Relaxed crystal structures

BaCdS2 (Pnma), relaxed in PBE:
{"group": "Pnma", "cell": {"a": 7.435, "b": 4.206, "c": 14.202}, "sites": [["Ba", "4c", 0.1538, 0.25, 0.1408], ["Cd", "4c", 0.3283, 0.25, 0.8821], ["S", "4c", 0.0776, 0.25, 0.7377], ["S", "4c", 0.2643, 0.25, 0.4706]]}

AgBaYS3 (Cmcm), relaxed in PBE:
{"group": "Cmcm", "cell": {"a": 4.133, "b": 13.78, "c": 10.375}, "sites": [["Ba", "4c", 0, 0.7467, 0.25], ["Y", "4a", 0, 0, 0], ["Ag", "4c", 0, 0.4692, 0.25], ["S", "8f", 0, 0.3668, 0.0506], ["S", "4c", 0, 0.0774, 0.25]]}

BaTeS2 (P-421m), relaxed in PBE:
{"group": "P-42_1m", "cell": {"a": 7.369, "c": 4.06}, "sites": [["Ba", "2a", 0, 0, 0], ["Te", "2c", 0, 0.5, 0.1368], ["S", "4e", 0.1902, 0.6902, 0.4982]]}

BaS3 (P-421m), relaxed in PBE:
{"group": "P-42_1m", "cell": {"a": 6.957, "c": 4.212}, "sites": [["Ba", "2a", 0, 0, 0], ["S", "2c", 0, 0.5, 0.2073], ["S", "4e", 0.1798, 0.6798, 0.4734]]}

CsBaAsS4 (P21/m), relaxed in PBE:
{"group": "P2_1/m", "cell": {"a": 7.1, "b": 7.007, "c": 9.815, "beta": 106.25}, "sites": [["Cs", "2e", 0.7256, 0.75, 0.937], ["Ba", "2e", 0.2344, 0.25, 0.5443], ["As", "2e", 0.8019, 0.25, 0.6889], ["S", "4f", 0.9952, 0.4996, 0.7298], ["S", "2e", 0.6015, 0.25, 0.8218], ["S", "2e", 0.6445, 0.25, 0.4614]]}
